Relaxed structures: In0.625Ga0.375As0.6875P0.3125/In0.25Al0.75As on InP(001)

Each layer is strained to the substrate's lattice, and an alloy is one quasirandom cell.

A superlattice of the two layers (Al17As42Ga9In22P6), relaxed in r2SCAN:
96
Lattice="8.3226 0 0 0 8.3226 0 0 0 34.4272" pbc="T T T"
Ga 8.273 0.012 0.643
Ga 8.285 4.144 0.64
In 4.197 0.002 0.72
Ga 4.198 4.155 0.701
As 2.06 4.142 1.975
As 1.943 0.011 2.065
As 6.265 4.143 2.062
As 6.374 0.01 2.175
In 2.023 2.105 3.63
In 1.991 6.21 3.58
In 6.302 2.118 3.71
In 6.338 6.196 3.662
As 4.141 6.251 5.049
As 4.139 2.06 5.166
P 0.031 6.139 5.202
As 0.03 2.183 5.331
In 4.111 4.207 6.646
Ga 0.058 4.27 6.653
In 0.011 8.223 6.684
In 4.154 8.263 6.693
As 6.347 4.274 8.044
P 1.976 4.283 8.06
P 2.081 8.203 8.166
P 6.243 8.197 8.154
In 2.032 2.111 9.438
In 6.287 2.065 9.473
Ga 2.087 6.212 9.478
Ga 6.23 6.246 9.514
P 4.148 6.15 10.757
As 4.148 2.179 10.936
As 0.01 6.249 10.893
As 0.012 2.067 11.074
Ga 4.154 4.265 12.217
Ga 0.008 4.206 12.313
In 4.137 8.231 12.267
Ga 0.016 8.273 12.349
As 2.112 4.216 13.632
As 6.21 4.215 13.594
As 6.318 8.282 13.724
As 1.998 8.281 13.783
In 2.105 2.134 15.226
In 6.22 2.128 15.167
In 2.052 6.194 15.346
In 6.27 6.199 15.283
As 8.297 2.213 16.735
As 4.191 2.089 16.826
P 8.293 6.123 16.805
As 4.191 6.24 16.874
In 8.275 8.307 18.13
Al 4.203 0.014 18.183
Al 4.2 4.154 18.194
Al 8.28 4.195 18.171
As 2.073 4.164 19.44
As 2.164 0.008 19.51
As 6.245 4.156 19.623
As 6.154 0.015 19.69
In 2.084 2.104 21.038
Al 6.235 2.098 21.045
In 2.095 6.228 21.034
Al 6.228 6.234 21.005
As 4.257 2.09 22.515
As 8.225 2.082 22.508
As 4.279 6.237 22.486
As 8.208 6.245 22.464
Al 4.206 4.177 23.828
Al 8.274 4.181 23.831
Al 4.208 8.309 23.833
Al 8.277 8.307 23.835
As 2.091 4.259 25.098
As 2.084 8.226 25.118
As 6.227 4.162 25.233
As 6.24 0.001 25.253
In 2.109 2.091 26.586
Al 6.227 2.092 26.59
Al 2.103 6.231 26.573
Al 6.229 6.232 26.587
As 8.317 6.154 27.892
As 8.218 2.165 27.986
As 4.178 6.244 27.985
As 4.28 2.075 28.081
Al 4.212 4.182 29.385
Al 8.278 4.183 29.359
Al 4.215 8.299 29.402
In 8.267 8.296 29.41
As 2.071 4.164 30.611
As 2.184 8.318 30.746
As 6.259 4.185 30.819
As 6.134 8.302 30.955
In 2.087 2.122 32.235
Al 6.232 2.119 32.23
In 2.08 6.199 32.247
Al 6.234 6.204 32.274
As 8.22 2.08 33.685
As 4.263 2.184 33.684
As 4.253 6.134 33.704
As 8.225 6.238 33.721
